Relaxed point defects in Li4Mg2GeSi3Te4S8 (P1)

Each is one defect in a periodic cell, named by the atoms that it adds and removes. Nearby atoms may have rearranged, and its site needn't be the most stable one. Unless it was free, the lattice is the bulk crystal's, which may come from another functional.

Te in place of one Si atom (Ge3Li12Mg6S24Si8Te13, charge +1, atomic moments summing to 0.6 μB), relaxed in r2SCAN:
66
Lattice="-8.3971 -6.4899 0.0004 -2.5108 3.2492 -12.249 3.3282 -12.9833 0.0034" pbc="T T T"
Mg -6.063 -9.865 -12.189
S -2.282 0.697 -12.121
S -4.153 -5.813 -12.02
S -5.821 -12.275 -11.889
Te -2.581 -12.288 -10.819
Li -2.672 -9.344 -10.364
Te -1.102 -5.868 -10.402
Li -7.762 -2.872 -10.353
Ge -3.447 -0.081 -10.429
Ge -5.202 -6.615 -10.26
Te -7.66 -5.786 -10.318
Li -1.093 -2.906 -10.347
S -3.439 -2.318 -10.301
S -6.816 -15.338 -10.241
Ge -7.017 -13.114 -10.243
S -5.065 -8.847 -10.194
S -8.487 -8.749 -8.176
Li 0.642 -9.412 -8.052
S -1.743 -8.77 -8.086
Si -8.552 -6.621 -8.097
Si -1.862 -6.646 -8.122
Li -4.337 -2.895 -8.094
S -6.771 -2.408 -8.083
Te -2.568 0.684 -8.086
Te -3.52 -12.965 -8.037
Li -6.133 -9.399 -8.05
Te -4.242 -5.815 -7.979
Te -6.367 -12.412 -7.772
S -0.765 -5.772 -6.524
S -7.56 -5.874 -6.408
Mg -1.026 -3.326 -6.171
S -2.333 -12.231 -6.08
Mg -2.659 -9.779 -6.002
Mg -7.758 -3.467 -6.044
S -6.702 -15.586 -5.851
S -4.999 -9.093 -5.914
S -3.321 -2.548 -5.879
Si -6.006 -9.794 -4.218
S -8.065 -9.242 -4.188
Li -8.086 -6.79 -4.197
Li -1.214 -6.694 -4.2
Te -4.068 -5.841 -4.167
Si -4.317 -3.32 -4.205
S -3.037 -15.736 -4.109
Te -5.801 -12.333 -4.117
Te 0.849 -12.312 -4.147
Si 0.706 -9.779 -4.137
Li -3.079 -13.287 -4.025
S -1.322 -9.125 -4.044
S -7.198 -5.942 -2.06
Te -4.977 -9.089 -2.013
Te 1.797 -9.08 -1.954
Si -5.161 -6.557 -1.98
S -0.485 -5.96 -1.99
Li -0.416 -3.519 -1.98
Te -3.227 -2.586 -2.003
Li -3.793 -16.485 -1.867
Si -6.842 -13.041 -1.904
Si -0.139 -13.031 -1.926
S -2.194 -12.478 -1.918
Li -2.205 -10.025 -1.923
S 0.923 -12.282 -0.294
S -4.172 -5.836 -0.287
S -5.841 -12.304 -0.224
Mg -0.111 -0.148 -0.071
Mg -1.871 -6.649 -0.045

Te in place of one Ge atom (Ge2Li12Mg6S24Si9Te13, charge +2), loosely relaxed in r2SCAN:
66
Lattice="-8.3971 -6.4899 0.0004 -2.5108 3.2492 -12.249 3.3282 -12.9833 0.0034" pbc="T T T"
S -2.305 0.688 -12.062
S -4.102 -5.82 -12.019
S -5.672 -12.236 -11.696
Te -3.336 -12.353 -10.666
Te -1.047 -5.838 -10.353
Li -2.763 -9.28 -10.348
Ge -5.196 -6.577 -10.267
Te -7.677 -5.793 -10.292
Li -7.769 -2.913 -10.333
Li -0.947 -2.889 -10.292
S -3.399 -2.367 -10.251
Te -3.656 0.006 -10.258
S -6.824 -15.362 -10.221
S -5.109 -8.804 -10.215
Ge -7.014 -13.149 -10.068
Si -3.759 -13.096 -8.152
S -6.826 -2.226 -8.185
S -8.408 -8.764 -8.101
S -1.763 -8.743 -8.136
Si -1.863 -6.618 -8.062
Li -6.056 -9.421 -8.017
Li 0.612 -9.369 -7.996
Si -8.412 -6.644 -8.032
Te -4.248 -5.776 -7.99
Li -4.449 -2.87 -8.012
Te -6.144 -12.39 -7.769
Te -2.434 0.654 -7.784
S -2.501 -12.249 -6.706
S -7.46 -5.807 -6.375
S -0.862 -5.813 -6.411
Mg -2.705 -9.849 -6.136
Mg -7.706 -3.369 -6.146
Mg -1.015 -3.379 -6.122
S -6.676 -15.57 -5.854
S -4.99 -9.055 -5.853
S -3.309 -2.566 -5.89
Li -2.896 -13.231 -4.362
S -3.021 -15.689 -4.175
Si -6.007 -9.795 -4.18
Si 0.736 -9.819 -4.164
S -8.058 -9.214 -4.156
Li -7.933 -6.769 -4.178
Li -1.29 -6.807 -4.192
Si -4.315 -3.332 -4.226
Te 0.981 -12.35 -4.138
Te -5.736 -12.321 -4.112
S -1.324 -9.274 -4.136
Te -4.095 -5.867 -4.145
S -2.182 -12.503 -2.056
Si -0.135 -13.078 -1.963
Li -2.184 -10.032 -1.952
Te 1.794 -9.097 -1.957
S -0.458 -5.977 -2.008
S -7.177 -5.884 -2.006
Li -0.509 -3.54 -2.026
Te -3.29 -2.623 -2.006
Li -3.679 -16.434 -1.934
Si -6.808 -13.059 -1.93
Te -5.017 -9.082 -1.949
Si -5.15 -6.546 -1.94
S 0.865 -12.378 -0.26
S -5.809 -12.358 -0.226
S -4.145 -5.845 -0.241
Mg -1.862 -6.682 -0.095
Mg -0.136 -0.084 -0.077
Mg -3.478 -13.017 -0.019

Te in place of one Ge atom (Ge2Li12Mg6S24Si9Te13, charge +1, atomic moments summing to 0.6 μB), loosely relaxed in r2SCAN:
66
Lattice="-8.3971 -6.4899 0.0004 -2.5108 3.2492 -12.249 3.3282 -12.9833 0.0034" pbc="T T T"
S -4.146 -5.854 -12.039
S -5.785 -12.264 -11.919
Te -3.043 -12.369 -10.483
S -6.814 -15.357 -10.256
Li -2.766 -9.366 -10.315
Ge -5.214 -6.606 -10.27
Te -1.002 -5.827 -10.321
Li -7.752 -2.876 -10.317
Li -0.973 -2.891 -10.278
S -3.406 -2.426 -10.282
Te -3.511 -0.004 -10.335
Ge -6.941 -13.123 -10.222
S -5.128 -8.836 -10.22
Te -7.695 -5.776 -10.247
Si -3.611 -13.119 -8.089
S -1.734 -8.758 -8.129
S -8.43 -8.728 -8.082
Si -1.824 -6.631 -8.064
S -6.789 -2.259 -8.129
Li -6.08 -9.411 -8.028
Li 0.659 -9.372 -8.012
Si -8.435 -6.599 -7.955
Te -4.212 -5.792 -8.013
Li -4.414 -2.877 -8.033
Te -6.019 -12.358 -7.917
Te -2.428 0.684 -7.633
S -2.496 -12.279 -6.525
S -0.826 -5.826 -6.408
S -7.382 -5.809 -6.328
Mg -2.703 -9.858 -6.135
Mg -7.71 -3.384 -6.108
Mg -1.021 -3.394 -6.137
S -4.994 -9.059 -5.868
S -3.31 -2.566 -5.879
S -6.671 -15.532 -5.828
Li -2.951 -13.23 -4.269
S -3.03 -15.677 -4.152
Si -6.013 -9.793 -4.193
Si 0.714 -9.794 -4.16
S -8.064 -9.211 -4.179
Li -7.997 -6.766 -4.182
Li -1.3 -6.8 -4.206
Si -4.324 -3.312 -4.208
Te -5.779 -12.323 -4.119
Te 0.931 -12.33 -4.108
S -1.349 -9.254 -4.135
Te -4.09 -5.841 -4.144
Li -0.581 -3.554 -2.099
S -2.209 -12.489 -2.012
Li -2.226 -10.035 -1.961
Te -5.011 -9.07 -1.972
Si -5.162 -6.536 -1.956
S -0.499 -5.99 -2.022
S -7.186 -5.875 -2.047
Te -3.303 -2.614 -1.989
Li -3.784 -16.42 -1.941
Si -0.165 -13.066 -1.923
Si -6.842 -13.045 -1.926
Te 1.749 -9.088 -1.949
S -4.156 -5.85 -0.252
S 0.853 -12.358 -0.237
S -5.853 -12.312 -0.231
Mg -1.88 -6.711 -0.098
Mg -0.134 -0.077 -0.11
Mg -3.548 -13.088 -0.005
S 0.194 -2.532 -0.04

Li in place of one S atom (Ge3Li13Mg6S23Si9Te12, charge +1), loosely relaxed in r2SCAN:
66
Lattice="-8.3971 -6.4899 0.0004 -2.5108 3.2492 -12.249 3.3282 -12.9833 0.0034" pbc="T T T"
Li -4.141 -13.398 -12.177
Mg 0.656 -9.842 -12.218
Mg -6.076 -9.698 -12.195
Mg -4.327 -3.433 -12.241
S -4.156 -5.854 -12.054
S -2.465 0.715 -12.068
Ge -6.649 -12.871 -10.588
S -6.713 -15.181 -10.352
Li -2.68 -9.207 -10.266
Ge -5.172 -6.603 -10.256
Te -7.665 -5.852 -10.289
Te -0.843 -5.75 -10.272
Ge -3.497 -0.084 -10.309
Te -2.647 -12.169 -10.207
S -5.082 -8.859 -10.17
Li -7.794 -3.021 -10.215
Li -1.085 -2.906 -10.245
S -3.46 -2.309 -10.238
Li 0.733 -9.169 -8.137
S -8.481 -8.742 -8.086
S -1.681 -8.712 -8.095
Si -1.736 -6.58 -8.06
S -6.76 -2.223 -8.131
Si -3.579 -13.078 -8.002
Te -5.973 -12.326 -8.045
Li -6.115 -9.442 -8.001
Si -8.542 -6.619 -8.037
Te -4.162 -5.776 -8.014
Li -4.396 -2.86 -8.043
Te -2.529 0.771 -8.042
S -2.518 -12.288 -6.377
S -7.547 -5.802 -6.381
S -0.832 -5.802 -6.335
Mg -7.761 -3.374 -6.193
Mg -2.713 -9.851 -6.141
Mg -1.024 -3.385 -6.106
S -5.022 -9.045 -5.85
S -3.326 -2.572 -5.856
S -6.723 -15.562 -5.823
S -3.072 -15.666 -4.219
Li -3.062 -13.21 -4.206
Si -6.042 -9.792 -4.187
Si 0.644 -9.817 -4.166
Li -8.069 -6.763 -4.197
Li -1.345 -6.783 -4.174
Si -4.371 -3.326 -4.219
Te 0.84 -12.359 -4.119
Te -5.834 -12.335 -4.131
S -8.091 -9.204 -4.121
S -1.402 -9.236 -4.109
Te -4.153 -5.858 -4.144
Li -4.249 -16.589 -2.417
S -2.254 -12.532 -1.957
Te -5.045 -9.091 -1.953
Si -5.203 -6.562 -1.951
S -0.53 -5.963 -1.984
S -7.234 -5.92 -1.984
Te -3.338 -2.61 -1.987
Si -6.881 -13.039 -1.932
Si -0.179 -13.036 -1.894
Li -2.283 -10.033 -1.948
Te 1.628 -9.091 -1.915
Li -0.491 -3.528 -1.948
S -5.881 -12.372 -0.206
S 0.841 -12.316 -0.23
S -4.183 -5.91 -0.205

Li in place of one S atom (Ge3Li13Mg6S23Si9Te12, charge +3), loosely relaxed in r2SCAN:
66
Lattice="-8.3971 -6.4899 0.0004 -2.5108 3.2492 -12.249 3.3282 -12.9833 0.0034" pbc="T T T"
S -2.445 0.699 -12.017
S -4.067 -5.774 -11.906
Te -1.101 -5.902 -10.362
Li -2.765 -9.221 -10.31
Te -7.724 -5.858 -10.337
Ge -3.511 -0.108 -10.285
S -6.737 -15.336 -10.249
Te -2.677 -12.164 -10.197
S -5.143 -8.779 -10.248
Ge -5.218 -6.53 -10.177
Li -7.717 -3.064 -10.2
Li -1.117 -2.907 -10.246
S -3.487 -2.325 -10.229
Ge -7.212 -13.295 -9.714
S -8.508 -8.764 -8.111
S -1.778 -8.746 -8.115
Si -8.582 -6.641 -8.072
S -6.759 -2.261 -8.143
Si -3.5 -13.146 -8.005
Li 0.569 -9.497 -7.98
Li -6.134 -9.193 -8.032
Si -1.906 -6.628 -7.997
Li -4.378 -2.87 -8.021
Te -2.607 0.659 -7.968
Te -5.896 -12.183 -7.905
Te -4.287 -5.798 -7.874
S -2.511 -12.311 -6.382
S -7.539 -5.826 -6.447
S -0.795 -5.792 -6.444
Mg -7.741 -3.403 -6.189
Mg -2.73 -9.873 -6.127
Mg -1.034 -3.368 -6.098
S -6.674 -15.513 -5.896
S -5.021 -9.08 -5.879
S -3.331 -2.567 -5.858
S -3.082 -15.68 -4.211
Li -3.068 -13.241 -4.214
Te 0.965 -12.302 -4.155
Si -6.023 -9.807 -4.194
Si 0.677 -9.772 -4.246
S -1.353 -9.168 -4.215
Li -7.939 -6.802 -4.229
Li -1.309 -6.731 -4.246
Si -4.376 -3.325 -4.228
Te -5.81 -12.34 -4.128
S -8.064 -9.222 -4.123
Te -4.134 -5.854 -4.112
Li -4.381 -16.735 -2.578
S -2.177 -12.318 -2.123
Te -3.283 -2.513 -2.069
Si -6.925 -13.02 -1.958
Si -0.144 -12.944 -1.967
Li -1.95 -9.841 -1.977
Te -4.946 -9.114 -1.988
Te 1.59 -9.066 -1.971
S -0.568 -5.944 -2.033
Si -5.187 -6.597 -1.934
S -7.223 -5.979 -1.943
Li -0.451 -3.508 -1.94
S -5.965 -12.41 -0.195
S 0.819 -12.29 -0.238
Mg -3.6 -12.234 -0.186
S -4.193 -5.952 -0.172
Li -4.677 -3.677 -0.069
Mg 3.079 -13.15 -0.023
Mg -1.813 -6.619 -0.016

Li in place of one S atom (Ge3Li13Mg6S23Si9Te12, charge -1), loosely relaxed in r2SCAN:
66
Lattice="-8.3971 -6.4899 0.0004 -2.5108 3.2492 -12.249 3.3282 -12.9833 0.0034" pbc="T T T"
Mg -6.162 -10.013 -12.201
S -4.094 -6.062 -12.19
S -5.87 -12.386 -12.128
S -2.417 0.965 -11.936
Ge -6.781 -13.653 -10.49
Li -9.845 -3.779 -10.479
Ge -5.125 -6.75 -10.377
S -3.748 -2.663 -10.36
Li -6.122 -2.062 -10.36
Li -1.319 -2.923 -10.291
Te -2.516 -12.268 -10.161
Li -2.662 -9.438 -10.222
S -5.086 -8.984 -10.232
Te -7.511 -5.805 -10.237
Te -0.774 -5.809 -10.221
Ge -3.24 -0.204 -9.979
Te -5.942 -12.397 -8.182
Li -6.263 -9.468 -8.11
S -1.493 -8.732 -8.05
S -8.65 -8.614 -8.109
Si -1.795 -6.62 -8.111
Te -4.209 -5.964 -8.054
Li -4.454 -3.094 -8.081
S -6.796 -2.249 -8.069
Si -3.512 -13.097 -7.987
Si -8.431 -6.469 -7.964
Te -1.897 1.664 -7.92
Li 0.609 -7.688 -6.973
S -2.486 -12.314 -6.327
S -7.215 -5.928 -6.328
S -0.895 -5.807 -6.347
Mg -7.924 -3.581 -6.289
Mg -2.667 -9.888 -6.161
Mg -1.042 -3.345 -6.113
S -5.045 -9.158 -5.936
S -3.361 -2.603 -5.92
S -6.566 -15.375 -5.379
Li -3.187 -13.345 -4.267
Li -8.013 -6.805 -4.295
S -3.116 -15.782 -4.245
Si -6.055 -9.838 -4.236
Te -4.144 -5.866 -4.182
Si -4.396 -3.32 -4.246
Te -5.884 -12.364 -4.142
Te 0.754 -12.354 -4.135
S -8.11 -9.248 -4.089
S -1.428 -9.194 -4.087
Li -1.416 -6.736 -4.138
Si 0.617 -9.805 -3.968
S -2.464 -12.533 -2.059
S -7.313 -5.921 -2.125
Li -3.974 -16.441 -2.02
Si -0.422 -13.056 -1.972
Li -2.415 -10.114 -2.025
Te -5.094 -9.105 -2.021
Si -5.28 -6.572 -2.023
S -0.534 -5.959 -2.007
Te -3.354 -2.575 -2.02
Si -6.906 -13.111 -1.903
Te 1.61 -9.146 -1.739
Li 0.287 -3.685 -1.604
Mg -0.812 -0.646 -1.108
S 0.652 -12.327 -0.324
S -4.225 -5.987 -0.338
S -5.939 -12.307 -0.221
Mg -1.905 -6.914 -0.16

Li in place of one S atom (Ge3Li13Mg6S23Si9Te12, charge +2, atomic moments summing to 0.6 μB), relaxed in r2SCAN:
66
Lattice="-8.3971 -6.4899 0.0004 -2.5108 3.2492 -12.249 3.3282 -12.9833 0.0034" pbc="T T T"
Li -4.007 -13.372 -12.231
Mg -2.716 3.074 -12.224
S -4.17 -5.821 -12.007
S -2.461 0.671 -12.041
Li -2.709 -9.162 -10.302
Te -7.691 -5.862 -10.301
Te -0.944 -5.841 -10.278
Ge -3.518 -0.111 -10.291
S -6.791 -15.397 -10.211
Ge -6.848 -13.154 -10.247
Te -2.665 -12.15 -10.18
S -5.107 -8.802 -10.212
Ge -5.185 -6.549 -10.191
Li -7.794 -3.058 -10.199
Li -1.113 -2.937 -10.238
S -3.489 -2.333 -10.231
S -8.496 -8.772 -8.101
S -1.752 -8.739 -8.095
Si -8.567 -6.648 -8.051
S -6.753 -2.241 -8.146
Si -3.549 -13.112 -7.988
Te -5.954 -12.298 -7.959
Li -6.133 -9.376 -8.031
Li 0.606 -9.377 -8.015
Si -1.787 -6.617 -8.014
Li -4.38 -2.833 -8.018
Te -2.58 0.675 -7.99
Te -4.178 -5.748 -7.945
S -2.515 -12.306 -6.365
S -7.53 -5.826 -6.424
S -0.782 -5.807 -6.368
Mg -7.742 -3.399 -6.211
Mg -2.746 -9.871 -6.135
Mg -1.028 -3.385 -6.1
S -6.679 -15.531 -5.86
S -5.038 -9.049 -5.871
S -3.325 -2.568 -5.841
S -3.088 -15.676 -4.219
Li -3.082 -13.236 -4.215
Si -6.042 -9.79 -4.197
Si 0.667 -9.782 -4.213
S -1.37 -9.185 -4.195
Li -7.982 -6.785 -4.215
Li -1.352 -6.749 -4.207
Si -4.382 -3.32 -4.214
Te -5.825 -12.328 -4.131
Te 0.93 -12.316 -4.146
S -8.088 -9.21 -4.117
Te -4.156 -5.852 -4.122
Li -4.371 -16.699 -2.548
S -2.195 -12.368 -2.094
Si -6.92 -13.017 -1.951
Li -2.107 -9.883 -2.016
Te -4.987 -9.091 -1.988
S -0.57 -5.954 -2.015
Te -3.329 -2.536 -2.022
Si -0.148 -12.962 -1.946
Te 1.591 -9.065 -1.94
Si -5.202 -6.568 -1.93
S -7.242 -5.964 -1.946
Li -0.49 -3.524 -1.944
S -5.956 -12.378 -0.199
S 0.845 -12.293 -0.244
S -4.208 -5.911 -0.174
Mg -3.581 -12.293 -0.13
Mg -1.836 -6.651 -0.004

Li in place of one Te atom (Ge3Li13Mg6S24Si9Te11, charge +1), loosely relaxed in r2SCAN:
66
Lattice="-8.3971 -6.4899 0.0004 -2.5108 3.2492 -12.249 3.3282 -12.9833 0.0034" pbc="T T T"
S -5.672 -12.352 -12.195
Mg -4.311 -3.337 -12.165
Mg 0.426 -9.917 -12.057
Li -6.568 -0.024 -12.071
S -4.059 -5.759 -12.031
S -4.023 0.815 -11.567
Li -2.738 -9.045 -10.381
Ge -6.648 -13.127 -10.334
S -5.122 -8.846 -10.312
Ge -5.182 -6.61 -10.348
Li -0.998 -2.758 -10.25
S -6.714 -15.362 -10.208
Te -7.695 -5.867 -10.24
Te -0.729 -5.767 -10.246
Li -7.718 -3.061 -10.21
S -3.42 -2.384 -10.075
Ge -4.071 -0.28 -9.63
Te -5.211 -12.228 -8.347
Si -2.892 -13.318 -8.191
S -1.672 -8.8 -8.165
Si -1.702 -6.664 -8.058
S -6.577 -2.428 -8.135
Li 0.693 -9.357 -8.027
Li -5.983 -9.248 -8.036
S -8.395 -8.773 -8.039
Si -8.497 -6.656 -7.979
Te -4.166 -5.98 -8.017
Li -4.314 -3.252 -8.041
Te -2.454 0.762 -7.84
S -2.324 -12.339 -6.416
S -0.749 -5.861 -6.374
S -7.479 -5.804 -6.36
Mg -2.658 -9.899 -6.154
Mg -7.722 -3.367 -6.146
Mg -0.979 -3.418 -6.06
S -3.319 -2.643 -5.953
S -6.648 -15.436 -5.885
S -4.959 -9.085 -5.825
Si -4.379 -3.283 -4.274
S -3.089 -15.682 -4.152
Li -3.051 -13.234 -4.25
Te 0.934 -12.251 -4.17
Si 0.707 -9.718 -4.236
S -1.349 -9.158 -4.185
Te -5.828 -12.288 -4.128
Si -6.009 -9.766 -4.143
S -8.059 -9.194 -4.057
Li -8.009 -6.737 -4.124
Li -1.35 -6.705 -4.137
Te -4.191 -5.817 -4.036
Te -3.179 -2.429 -2.22
S -2.235 -12.382 -2.085
Li -4.033 -16.558 -2.022
Si -0.175 -12.878 -1.996
Li -2.159 -9.921 -1.968
Te 1.673 -9.022 -1.995
Si -6.864 -12.988 -1.919
Te -4.975 -9.039 -1.91
S -0.511 -5.871 -1.926
Si -5.231 -6.504 -1.813
S -7.312 -6.052 -1.809
Li -0.45 -3.431 -1.699
S 0.783 -12.117 -0.303
S -5.822 -12.343 -0.221
Mg -3.509 -13.149 -0.103
S -4.15 -5.781 -0.114

Li in place of one Te atom (Ge3Li13Mg6S24Si9Te11, charge +3), loosely relaxed in r2SCAN:
66
Lattice="-8.3971 -6.4899 0.0004 -2.5108 3.2492 -12.249 3.3282 -12.9833 0.0034" pbc="T T T"
Mg -4.197 -3.371 -12.234
Li -6.908 -0.281 -12.191
S -5.767 -12.337 -12.008
S -4.151 -5.814 -12.038
S -3.25 0.778 -11.967
Li -2.724 -8.795 -10.482
Ge -6.902 -13.188 -10.293
S -5.14 -8.843 -10.259
Ge -5.27 -6.627 -10.349
Te -0.962 -5.873 -10.331
Li -7.842 -3.025 -10.265
Ge -2.433 -0.296 -10.313
S -6.813 -15.397 -10.17
Te -7.908 -5.915 -10.172
Li -0.726 -3.077 -10.209
S -3.061 -2.404 -10.23
S -1.839 -8.761 -8.154
Te -5.937 -12.129 -8.06
Si -1.869 -6.632 -8.062
Te -4.29 -5.759 -8.079
Li -4.256 -2.737 -8.076
S -6.764 -2.214 -8.147
Li 0.545 -9.377 -7.985
S -8.375 -8.778 -7.956
Li -5.96 -9.095 -7.947
Te -2.529 0.609 -7.899
Si -8.502 -6.674 -7.804
Si -3.816 -13.241 -7.602
S -2.462 -12.297 -6.414
S -0.844 -5.848 -6.422
S -7.385 -5.823 -6.282
Mg -2.72 -9.798 -6.084
Mg -7.754 -3.432 -6.074
Mg -1.013 -3.426 -6.018
S -6.671 -15.492 -5.888
S -3.32 -2.612 -5.877
S -4.98 -9.017 -5.758
Te 0.942 -12.275 -4.218
Si 0.705 -9.744 -4.209
S -1.344 -9.178 -4.151
Li -1.295 -6.738 -4.171
Si -4.372 -3.321 -4.221
S -3.074 -15.681 -4.146
Li -3.067 -13.24 -4.146
Te -5.809 -12.296 -4.123
Si -6.023 -9.771 -4.106
S -8.062 -9.179 -4.068
Li -7.971 -6.739 -4.079
Te -4.094 -5.845 -4.064
Te -3.182 -2.503 -2.138
Li -3.984 -16.451 -1.99
Si -0.16 -12.966 -2.026
S -2.206 -12.421 -2.049
Li -2.206 -9.964 -1.984
Te 1.698 -9.071 -1.967
S -0.469 -5.923 -1.989
Si -6.829 -13.032 -1.923
Te -5 -9.056 -1.869
Si -5.133 -6.522 -1.851
S -7.163 -5.906 -1.893
Li -0.308 -3.515 -1.893
S 0.868 -12.249 -0.36
S -5.795 -12.34 -0.232
Mg -3.496 -13.13 -0.07
S -4.081 -5.893 -0.084
Mg 3.142 -13.077 -0.001

Li in place of one Te atom (Ge3Li13Mg6S24Si9Te11, charge -1), relaxed in r2SCAN:
66
Lattice="-8.3971 -6.4899 0.0004 -2.5108 3.2492 -12.249 3.3282 -12.9833 0.0034" pbc="T T T"
Mg -5.95 -9.894 -12.211
Mg -4.298 -3.446 -12.202
S -4.166 -5.881 -12.018
S -2.241 0.669 -12.046
S -5.656 -12.321 -11.924
Li -3.272 -12.885 -11.086
Ge -3.857 -0.039 -10.55
Li -2.659 -8.46 -10.457
Te -7.766 -5.903 -10.353
Te -0.96 -5.77 -10.274
Li -1.064 -2.766 -10.318
S -3.387 -2.331 -10.297
S -6.794 -15.332 -10.236
Ge -6.869 -13.095 -10.183
S -5.044 -8.832 -10.183
Ge -5.268 -6.593 -10.229
Li -7.774 -3.059 -10.167
Si -3.473 -13.034 -8.386
Li 0.626 -9.464 -8.055
S -8.494 -8.743 -8.091
S -1.74 -8.687 -8.118
Si -8.679 -6.605 -8.066
Li -4.382 -2.717 -8.119
S -6.763 -2.263 -8.115
Te -2.684 0.631 -8.106
Li -6.118 -9.477 -8.048
Si -1.809 -6.566 -8.002
Te -4.212 -5.728 -7.991
Te -5.997 -12.359 -7.902
S -2.598 -12.27 -6.524
S -7.601 -5.794 -6.445
S -0.874 -5.782 -6.302
Mg -2.715 -9.901 -6.176
Mg -7.709 -3.351 -6.166
Mg -1.017 -3.347 -6.095
S -6.692 -15.527 -5.86
S -5.002 -9.024 -5.882
S -3.324 -2.565 -5.831
Li -2.883 -13.24 -4.327
Si -5.978 -9.759 -4.19
Si 0.699 -9.806 -4.206
S -1.36 -9.248 -4.153
Li -7.982 -6.721 -4.21
Si -4.321 -3.306 -4.155
S -3.04 -15.715 -4.103
Te -5.733 -12.306 -4.107
Te 0.9 -12.342 -4.147
S -8.03 -9.185 -4.122
Li -1.311 -6.798 -4.138
Te -4.088 -5.831 -4.057
S -2.164 -12.491 -1.999
Li -2.193 -10.03 -1.959
Te 1.736 -9.103 -1.977
Te -4.939 -9.045 -1.977
S -0.463 -5.976 -1.973
S -7.181 -5.906 -1.965
Te -3.208 -2.6 -1.96
Li -3.853 -16.437 -1.877
Si -0.114 -13.051 -1.933
Si -6.811 -13.048 -1.923
Si -5.145 -6.501 -1.854
Li -0.323 -3.509 -1.894
S -5.769 -12.405 -0.225
S 0.918 -12.435 -0.224
S -4.13 -5.834 -0.124
Mg -0.082 -0.231 -0.005

Li in place of one Te atom (Ge3Li13Mg6S24Si9Te11, charge -3), loosely relaxed in r2SCAN:
66
Lattice="-8.3971 -6.4899 0.0004 -2.5108 3.2492 -12.249 3.3282 -12.9833 0.0034" pbc="T T T"
Mg -4.325 -3.376 -12.187
S -5.806 -12.327 -12.031
S -4.289 -5.813 -11.995
Ge -2.859 0.077 -10.463
Li -2.774 -9.321 -10.391
S -6.885 -15.384 -10.288
Ge -6.882 -13.136 -10.301
Te -0.947 -5.762 -10.282
Li -7.842 -2.954 -10.255
S -3.261 -2.258 -10.339
Te -2.298 -12.156 -10.216
S -5.215 -8.786 -10.197
Ge -5.419 -6.537 -10.241
Te -8.04 -5.888 -10.221
Li -0.963 -2.824 -10.247
Si -3.359 -13.04 -8.152
S -6.63 -2.203 -8.186
Te -5.823 -12.301 -8.074
S -1.789 -8.698 -8.127
Si -1.847 -6.574 -8.055
Li -4.159 -2.508 -8.096
Li 0.616 -9.515 -7.991
Li -6.126 -9.395 -8.03
S -8.468 -8.694 -7.962
Te -4.226 -5.692 -8.016
Si -8.694 -6.548 -7.794
Te -2.634 0.593 -7.355
S -0.868 -5.769 -6.369
S -7.371 -5.672 -6.402
S -2.628 -12.288 -6.312
Mg -4.443 -16.234 -6.219
Mg -2.712 -9.843 -6.114
Mg -1.041 -3.349 -6.046
S -6.654 -15.31 -5.946
S -5.054 -9.088 -5.845
S -3.297 -2.462 -5.648
Li 0.589 -12.781 -4.659
Si 0.815 -10.112 -4.442
Li -7.134 -6.829 -4.345
S -3.113 -15.708 -4.187
S -1.291 -9.304 -4.241
Li -1.189 -6.934 -4.233
Li -3.186 -13.247 -4.094
Te -5.925 -12.348 -4.145
Si -6.044 -9.822 -4.135
S -8.064 -9.126 -4.121
Te -4.134 -5.879 -4.104
Si -4.394 -3.322 -4.05
Si -0.117 -13.063 -2.192
Li -0.855 -3.619 -2.172
Te 1.683 -9.128 -2.078
Li -3.954 -16.4 -1.973
S -2.267 -12.495 -1.99
Li -2.041 -10.071 -2.02
Te -4.917 -9.083 -1.984
S -0.568 -6.069 -2.017
S -7.166 -5.881 -2.041
Si -6.898 -13.128 -1.906
Si -5.155 -6.547 -1.867
Te -3.536 -2.73 -1.798
S -0.007 -2.508 -0.365
S 0.781 -12.361 -0.345
S -5.87 -12.346 -0.252
Mg -0.261 -0.151 -0.174
S -4.179 -5.918 -0.133
Mg -3.548 -13.141 -0.017

Li in place of one Te atom (Ge3Li13Mg6S24Si9Te11, charge +2, atomic moments summing to 0.6 μB), loosely relaxed in r2SCAN:
66
Lattice="-8.3971 -6.4899 0.0004 -2.5108 3.2492 -12.249 3.3282 -12.9833 0.0034" pbc="T T T"
Li -6.802 -0.249 -12.129
S -5.714 -12.332 -12
S -4.103 -5.825 -12.037
S -3.442 0.78 -11.946
Li -2.691 -8.767 -10.433
Ge -2.364 -0.364 -10.429
Ge -6.867 -13.207 -10.303
Ge -5.206 -6.573 -10.295
Te -0.923 -5.874 -10.296
Li -7.814 -3.08 -10.279
S -6.789 -15.416 -10.198
S -5.088 -8.811 -10.224
Te -7.767 -5.911 -10.236
Li -0.903 -3.05 -10.215
S -3.246 -2.433 -10.242
Te -5.898 -12.124 -8.081
S -1.766 -8.762 -8.114
Li -4.271 -2.75 -8.08
S -6.775 -2.231 -8.134
Li 0.596 -9.461 -8.008
Li -6.011 -9.05 -7.97
S -8.422 -8.762 -8.006
Si -1.799 -6.631 -8.012
Te -4.194 -5.759 -8.017
Te -2.542 0.62 -7.98
Si -8.533 -6.639 -7.892
Si -3.801 -13.257 -7.586
S -2.448 -12.313 -6.395
S -0.765 -5.831 -6.38
S -7.395 -5.837 -6.338
Mg -2.703 -9.809 -6.08
Mg -7.776 -3.46 -6.09
Mg -1.009 -3.402 -6.042
S -6.682 -15.498 -5.881
S -3.324 -2.595 -5.886
S -4.982 -9.045 -5.794
S -3.101 -15.684 -4.164
Te 0.899 -12.295 -4.206
Si 0.699 -9.76 -4.203
Li -1.306 -6.725 -4.157
Si -4.391 -3.301 -4.239
Li -3.056 -13.242 -4.125
Te -5.794 -12.289 -4.11
Si -6.021 -9.76 -4.121
S -8.063 -9.177 -4.075
S -1.348 -9.174 -4.129
Li -7.997 -6.726 -4.118
Te -4.128 -5.827 -4.069
Te -3.207 -2.5 -2.153
Li -3.965 -16.445 -1.976
Si -0.167 -12.951 -1.994
S -2.223 -12.429 -2.013
Li -2.207 -9.971 -1.953
Te 1.708 -9.056 -1.982
S -0.462 -5.905 -1.987
Si -6.826 -13.022 -1.91
Te -5.005 -9.06 -1.883
Si -5.168 -6.522 -1.866
S -7.202 -5.914 -1.901
Li -0.34 -3.469 -1.852
S 0.855 -12.219 -0.335
S -5.81 -12.356 -0.2
S -4.103 -5.881 -0.121
Mg -3.491 -13.111 -0.003
Mg 3.102 -13.143 0.001
Mg -1.715 -6.646 0.001
